Relaxed point defects in AgRu15Ti16 (Fm-3m)

Each is one defect in a periodic cell, named by the atoms that it adds and removes. Nearby atoms may have rearranged, and its site needn't be the most stable one. Unless it was free, the lattice is the bulk crystal's, which may come from another functional.

Ru in place of one Ag atom (AgRu31Ti32), relaxed in r2SCAN:
64
Lattice="6.1326 -6.1326 -6.1326 6.1326 6.1326 -6.1326 6.1326 6.1326 6.1326" pbc="T T T"
Ru 7.67 -1.525 -7.67
Ru 7.67 1.535 -7.664
Ru 10.73 1.535 -7.659
Ti 6.138 0.008 -6.13
Ti 9.201 0.008 -6.13
Ti 6.138 3.062 -6.13
Ti 9.202 3.062 -6.13
Ti 12.27 3.067 -6.125
Ru 4.601 -4.598 -4.598
Ru 4.597 -1.525 -4.598
Ru 7.669 -1.528 -4.598
Ru 4.603 1.535 -4.598
Ru 7.67 1.535 -4.598
Ru 10.736 1.535 -4.598
Ru 4.597 4.596 -4.598
Ru 7.669 4.599 -4.598
Ru 10.741 4.596 -4.598
Ru 13.802 4.602 -4.598
Ti 6.138 0.008 -3.066
Ti 9.201 0.008 -3.066
Ti 6.138 3.062 -3.066
Ti 9.202 3.062 -3.066
Ti 12.27 3.067 -3.071
Ti 12.275 6.136 -3.066
Ti 15.329 6.136 -3.066
Ti 6.108 -3.036 -3.037
Ti 6.109 6.107 -3.037
Ti 9.231 6.106 -3.036
Ru 1.537 -1.537 -1.538
Ru 4.603 -1.531 -1.532
Ru 7.67 -1.525 -1.526
Ru 1.536 1.535 -1.534
Ru 4.609 1.535 -1.538
Ru 7.67 1.535 -1.532
Ru 10.73 1.535 -1.538
Ru 4.603 4.602 -1.532
Ru 7.67 4.596 -1.526
Ru 10.736 4.602 -1.532
Ru 7.669 7.668 -1.529
Ru 10.742 7.668 -1.526
Ti 3.098 -0.026 -0.027
Ti 6.143 0.003 0.003
Ti 9.197 0.003 0.003
Ti 3.099 3.097 -0.027
Ti 6.143 3.067 0.003
Ti 9.197 3.067 0.003
Ti 12.241 3.096 -0.027
Ti 6.138 6.136 0.007
Ti 9.201 6.136 0.008
Ti 9.201 9.2 0.008
Ag 1.539 1.536 1.535
Ru 4.607 1.535 1.534
Ru 7.67 1.535 1.535
Ru 4.609 4.607 1.535
Ru 7.67 4.602 1.535
Ru 7.67 7.668 1.535
Ti 3.099 3.097 3.097
Ti 6.143 3.067 3.066
Ti 9.197 3.067 3.067
Ti 6.138 6.136 3.062
Ti 9.201 6.136 3.061
Ti 9.202 9.2 3.061
Ru 4.603 4.602 4.601
Ti 6.109 6.107 6.107

One Ag vacancy (AgRu30Ti32), relaxed in r2SCAN:
63
Lattice="6.1326 -6.1326 -6.1326 6.1326 6.1326 -6.1326 6.1326 6.1326 6.1326" pbc="T T T"
Ti 9.197 0.007 -9.197
Ti 9.198 3.065 -9.195
Ti 12.233 3.096 -9.162
Ru 7.67 -1.527 -7.669
Ru 7.67 1.537 -7.663
Ru 10.734 1.534 -7.662
Ti 6.136 0.013 -6.131
Ti 9.203 0.013 -6.131
Ti 12.269 0.007 -6.125
Ti 6.179 3.102 -6.089
Ti 9.161 3.102 -6.088
Ti 12.266 3.065 -6.126
Ti 9.215 6.063 -6.143
Ru 4.605 -4.599 -4.598
Ag 7.67 -4.581 -4.598
Ru 4.599 -1.527 -4.598
Ru 7.67 -1.543 -4.598
Ru 4.605 1.538 -4.598
Ru 7.67 1.526 -4.598
Ru 10.734 1.537 -4.598
Ru 10.743 4.599 -4.598
Ru 13.803 4.601 -4.598
Ru 16.862 4.599 -4.598
Ru 10.735 7.666 -4.598
Ti 3.071 0.007 -3.07
Ti 6.136 0.013 -3.065
Ti 9.203 0.013 -3.065
Ti 12.269 0.007 -3.071
Ti 3.073 3.065 -3.07
Ti 6.179 3.102 -3.107
Ti 9.161 3.102 -3.107
Ti 12.267 3.065 -3.07
Ti 6.124 6.064 -3.052
Ti 9.215 6.063 -3.053
Ti 12.275 6.139 -3.064
Ti 12.274 9.197 -3.062
Ti 9.239 9.229 -3.028
Ru 4.601 -1.531 -1.53
Ru 7.67 -1.527 -1.527
Ru 1.537 1.533 -1.53
Ru 4.605 1.534 -1.533
Ru 7.67 1.537 -1.533
Ru 10.734 1.534 -1.534
Ru 4.605 4.602 -1.534
Ru 7.67 4.599 -1.524
Ru 10.734 4.602 -1.534
Ru 7.669 7.666 -1.533
Ru 10.738 7.667 -1.53
Ti 6.142 0.006 0.001
Ti 9.197 0.007 0.001
Ti 3.106 3.097 -0.035
Ti 6.141 3.065 -0.001
Ti 9.198 3.065 -0.001
Ti 12.233 3.096 -0.035
Ti 9.204 6.14 0.007
Ti 9.205 9.197 0.006
Ti 12.257 12.196 -0.011
Ru 7.67 1.535 1.535
Ru 4.608 4.605 1.535
Ru 7.67 4.601 1.535
Ru 7.67 7.668 1.535
Ru 4.605 4.602 4.603
Ru 7.67 4.599 4.594
